Relaxed structures: BiAlO3/NaSbO3 on LaAl0.5Ga0.5O3(001)

Each layer is strained to the substrate's lattice, and an alloy is one ordered cell. In a superlattice, the layers' middles were held while the interfaces relaxed.

Bulk BiAlO3, strained in its (001) plane, started from a⁻a⁻c⁺ tilts (BiAlO3), relaxed in r2SCAN:
{"group": "Pnma", "cell": {"a": 5.436, "b": 7.445, "c": 5.436}, "sites": [["Al", "4a", 0, 0, 0], ["Bi", "4c", 0.0432, 0.75, 0.491], ["O", "4c", 0.0181, 0.25, 0.065], ["O", "8d", 0.2243, 0.0363, 0.7246]]}

Bulk BiAlO3, strained in its (001) plane, started from a⁻a⁻c⁻ tilts (BiAlO3), relaxed in r2SCAN:
{"group": "C2/c", "cell": {"a": 9.207, "b": 5.436, "c": 5.436, "beta": 126.18}, "sites": [["Al", "4d", 0.25, 0.25, 0.5], ["Bi", "4e", 0, 0.2678, 0.75], ["O", "4e", 0, 0.1827, 0.25], ["O", "8f", 0.2087, 0.4998, 0.2085]]}

A superlattice of the two layers (11 Al, 11 Bi, 13 Na, 72 O and 13 Sb atoms), relaxed in r2SCAN:
120
Lattice="5.436 0 0 0 5.436 0 0 0 45.4193" pbc="T T T"
O 3.92 1.248 0.291
O 4.212 4.007 0.314
O 0.253 0.151 1.84
Bi 0.042 2.405 1.857
O 2.355 2.797 1.872
Bi 2.898 5.281 1.883
O 3.924 1.265 3.494
O 4.103 4.043 3.475
Al 0.008 5.421 3.735
Al 2.734 2.758 3.755
O 1.214 1.494 3.959
O 1.413 4.162 4.004
Bi 2.77 0.253 5.575
O 3.019 2.603 5.595
Bi 0.16 2.922 5.601
O 5.076 5.381 5.594
O 1.221 1.499 7.175
O 1.497 4.217 7.175
Al 0 0 7.445
Al 2.718 2.718 7.445
O 3.939 1.219 7.715
O 4.215 3.937 7.715
O 0.353 0.099 9.306
Bi 5.387 2.483 9.306
O 2.365 2.817 9.306
Bi 2.767 5.201 9.306
O 3.939 1.219 10.897
O 4.215 3.937 10.897
Al 0 0 11.167
Al 2.718 2.718 11.167
O 1.221 1.499 11.437
O 1.497 4.217 11.437
Bi 2.669 0.235 13.028
O 3.071 2.619 13.028
Bi 0.049 2.953 13.028
O 5.083 5.337 13.028
O 1.255 1.489 14.613
O 1.542 4.243 14.663
Al 5.412 0 14.881
Al 2.725 2.716 14.869
O 3.979 1.243 15.148
O 4.258 3.917 15.079
O 0.339 0.054 16.739
Bi 5.199 2.486 16.704
O 2.529 2.858 16.744
Bi 2.56 5.13 16.801
O 4.028 1.305 18.359
O 4.272 3.925 18.447
Al 0.012 0.039 18.618
Al 2.688 2.666 18.626
O 1.221 1.51 18.803
O 1.505 4.206 18.805
Bi 0.002 2.906 20.165
Na 2.707 0.128 20.329
O 3.091 2.608 20.503
O 5.066 5.36 20.504
O 1.113 1.609 22.13
O 1.626 4.315 22.063
Sb 2.737 2.706 22.428
Sb 0.009 5.432 22.424
O 4.36 3.81 22.739
O 3.841 1.11 22.781
O 0.491 0.108 24.334
Na 5.415 2.509 24.345
O 2.255 2.858 24.334
Na 2.764 5.232 24.344
O 3.839 1.122 25.895
O 4.334 3.839 25.895
Sb 2.728 2.719 26.248
Sb 0.008 5.435 26.247
O 1.116 1.602 26.582
O 1.617 4.318 26.595
Na 2.684 0.205 28.166
O 3.204 2.59 28.156
Na 0.044 2.921 28.161
O 4.958 5.311 28.154
O 1.108 1.601 29.724
O 1.61 4.319 29.724
Sb 0 0 30.068
Sb 2.718 2.718 30.068
O 3.826 1.117 30.412
O 4.328 3.835 30.412
O 0.475 0.124 31.987
Na 5.398 2.516 31.987
O 2.243 2.842 31.987
Na 2.756 5.234 31.987
O 3.826 1.117 33.562
O 4.328 3.835 33.562
Sb 0 0 33.906
Sb 2.718 2.718 33.906
O 1.108 1.601 34.25
O 1.61 4.319 34.25
Na 2.68 0.202 35.825
O 3.193 2.594 35.825
Na 0.038 2.92 35.825
O 4.961 5.312 35.825
O 1.109 1.595 37.388
O 1.605 4.316 37.384
Sb 2.715 2.718 37.731
Sb 0.001 5.434 37.749
O 3.825 1.118 38.08
O 4.324 3.833 38.081
O 2.224 2.848 39.631
O 0.476 0.123 39.666
Na 5.391 2.507 39.655
Na 2.757 5.235 39.653
O 3.829 1.12 41.211
O 4.327 3.834 41.217
Sb 2.718 2.715 41.525
Sb 0 5.435 41.603
O 1.125 1.605 41.912
O 1.622 4.308 41.91
O 3.2 2.59 43.442
Na 2.728 0.163 43.463
Na 0.034 2.921 43.462
O 5.03 5.34 43.498
O 1.07 1.646 45.209
O 1.579 4.372 45.163
Sb 2.689 2.769 45.291
Al 0.046 5.434 45.264
